Relaxed structures: P42/mnm TiO2(100) on Pmn21 Te2SO7(010)

3 cells of TiO2(100) on 1 of Te2SO7(010), with [010] along [001]; the film is strained by +0.2% and −0.5% in the plane and +0.1% along its normal. The learned potential PET-MAD placed the film on the substrate, for up to three pairs of terminations. DFT then relaxed up to 6 Å on each side of the interface, with the rest of the substrate held and the rest of the film rigid, and the same atoms of each slab alone.

The interface (90 O, 6 S, 12 Te and 24 Ti atoms), relaxed in r2SCAN+rVV10:
132
Lattice="4.5979 0 0 0 8.8242 0 0 0 56" pbc="T T F"
O 0.319 4.415 7.111
S 4.328 4.416 8.399
O 3.463 3.195 8.613
O 3.466 5.638 8.616
O 0.731 4.413 9.529
Te 2.303 2.673 10.382
Te 2.296 6.148 10.39
O 3.974 1.97 10.997
O 3.965 6.855 11.004
O 2.817 4.411 11.051
O 1.686 2.403 12.305
O 1.678 6.41 12.311
O 0.513 8.822 12.341
Te 4.594 1.777 12.911
Te 4.589 7.047 12.917
O 0.136 4.412 13.909
O 3.021 0 14.038
O 1.102 1.22 14.829
O 1.102 7.604 14.829
S 1.938 0 15.034
S 4.237 4.412 15.28
O 3.401 3.192 15.485
O 3.401 5.632 15.485
O 0.722 4.412 16.275
O 2.435 0 16.405
Te 2.282 2.643 17.382
Te 2.282 6.181 17.382
O 4.002 2.091 17.967
O 2.716 4.412 17.991
O 4.002 6.733 17.967
O 0.418 0 19.253
O 1.703 2.321 19.277
O 1.703 6.503 19.277
Te 4.58 1.769 19.862
Te 4.58 7.055 19.862
O 0.136 4.412 20.839
O 3.021 0 20.969
O 1.102 1.22 21.76
O 1.102 7.604 21.76
S 1.938 0 21.965
S 4.237 4.412 22.21
O 3.401 3.192 22.415
O 3.401 5.632 22.415
O 0.722 4.412 23.206
O 2.435 0.001 23.34
Te 2.297 2.635 24.33
Te 2.271 6.178 24.315
O 3.995 2.056 24.938
O 2.758 4.411 24.92
O 3.962 6.779 24.925
O 1.685 2.373 26.236
O 1.655 6.402 26.218
O 0.407 8.797 26.175
Te 4.573 7.046 26.842
Te 0.006 1.723 26.851
O 3.16 8.78 28.02
O 1.156 7.556 28.531
O 1.17 1.185 28.561
S 1.952 8.773 28.897
O 2.208 8.737 30.297
O 4.221 4.265 30.918
O 4.362 1.362 30.984
O 4.342 7.175 30.967
Ti 3.77 8.679 31.864
Ti 3.799 2.799 31.979
Ti 3.797 5.731 31.972
O 2.636 1.345 32.744
O 2.633 7.186 32.74
O 2.63 4.266 32.772
O 0.428 2.809 33.324
O 0.427 5.719 33.317
O 0.411 8.674 33.284
Ti 1.427 1.305 34.166
Ti 1.465 4.261 34.227
Ti 1.426 7.215 34.163
O 2.268 2.778 35.099
O 2.267 5.746 35.098
O 2.264 8.673 35.075
O 4.564 1.317 35.588
O 4.566 4.26 35.594
O 4.563 7.202 35.587
Ti 3.709 2.785 36.498
Ti 3.709 5.726 36.498
Ti 3.709 8.668 36.498
O 2.82 1.317 37.409
O 2.82 4.259 37.409
O 2.82 7.2 37.409
O 0.524 2.792 37.884
O 0.524 5.733 37.884
O 0.524 8.675 37.884
Ti 1.411 1.316 38.795
Ti 1.411 4.257 38.795
Ti 1.411 7.198 38.795
O 2.298 2.784 39.707
O 2.298 5.725 39.707
O 2.298 8.667 39.707
O 4.595 1.311 40.18
O 4.595 4.252 40.18
O 4.595 7.193 40.18
Ti 3.709 2.785 41.092
Ti 3.709 5.726 41.092
Ti 3.709 8.668 41.092
O 2.82 1.317 42.002
O 2.82 4.259 42.002
O 2.82 7.2 42.002
O 0.524 2.792 42.478
O 0.524 5.733 42.478
O 0.524 8.675 42.478
Ti 1.411 1.316 43.388
Ti 1.411 4.257 43.388
Ti 1.411 7.198 43.388
O 2.25 2.79 44.303
O 2.25 5.731 44.303
O 2.25 8.673 44.303
O 4.557 1.319 44.801
O 4.557 4.261 44.801
O 4.557 7.202 44.801
Ti 3.743 2.79 45.705
Ti 3.743 5.731 45.705
Ti 3.743 8.673 45.705
O 2.707 1.318 46.579
O 2.707 4.26 46.579
O 2.707 7.201 46.579
O 0.299 2.791 47.156
O 0.299 5.733 47.156
O 0.299 8.674 47.156
Ti 1.494 1.313 47.946
Ti 1.494 4.255 47.946
Ti 1.494 7.196 47.946
O 1.987 2.788 48.929
O 1.987 5.729 48.929
O 1.987 8.671 48.929

The strained slab of P42/mnm TiO2(100) alone (48 O and 24 Ti atoms), relaxed in r2SCAN+rVV10:
72
Lattice="4.5979 0 0 0 8.8242 0 0 0 32" pbc="T T F"
O 4.233 1.263 7.016
O 4.234 4.204 7.016
O 4.233 7.146 7.016
Ti 3.735 2.734 7.995
Ti 3.735 5.675 7.995
Ti 3.735 8.616 7.995
O 2.548 1.263 8.79
O 2.548 4.204 8.79
O 2.548 7.146 8.79
O 0.349 2.733 9.37
O 0.349 5.675 9.37
O 0.349 8.616 9.37
Ti 1.382 1.264 10.237
Ti 1.382 4.205 10.238
Ti 1.382 7.147 10.238
O 2.211 2.734 11.14
O 2.211 5.675 11.14
O 2.21 8.616 11.14
O 4.506 1.263 11.648
O 4.506 4.204 11.648
O 4.506 7.145 11.648
Ti 3.652 2.729 12.555
Ti 3.652 5.671 12.555
Ti 3.652 8.612 12.555
O 2.763 1.262 13.466
O 2.763 4.204 13.466
O 2.763 7.145 13.466
O 0.467 2.737 13.941
O 0.467 5.678 13.941
O 0.467 8.62 13.941
Ti 1.354 1.26 14.851
Ti 1.354 4.202 14.851
Ti 1.354 7.143 14.851
O 2.241 2.729 15.764
O 2.241 5.67 15.764
O 2.241 8.611 15.764
O 4.537 1.256 16.236
O 4.537 4.197 16.236
O 4.537 7.138 16.236
Ti 3.652 2.729 17.148
Ti 3.652 5.671 17.148
Ti 3.652 8.612 17.148
O 2.763 1.262 18.059
O 2.763 4.204 18.059
O 2.763 7.145 18.059
O 0.467 2.737 18.534
O 0.467 5.678 18.534
O 0.467 8.62 18.534
Ti 1.354 1.26 19.445
Ti 1.354 4.202 19.445
Ti 1.354 7.143 19.445
O 2.193 2.735 20.36
O 2.193 5.676 20.36
O 2.193 8.617 20.36
O 4.5 1.264 20.858
O 4.5 4.205 20.858
O 4.5 7.147 20.858
Ti 3.686 2.735 21.761
Ti 3.686 5.676 21.761
Ti 3.686 8.617 21.761
O 2.65 1.263 22.636
O 2.65 4.204 22.636
O 2.65 7.146 22.636
O 0.242 2.736 23.213
O 0.242 5.677 23.213
O 0.242 8.619 23.213
Ti 1.437 1.258 24.003
Ti 1.437 4.199 24.003
Ti 1.437 7.141 24.003
O 1.93 2.732 24.986
O 1.93 5.674 24.986
O 1.93 8.615 24.986
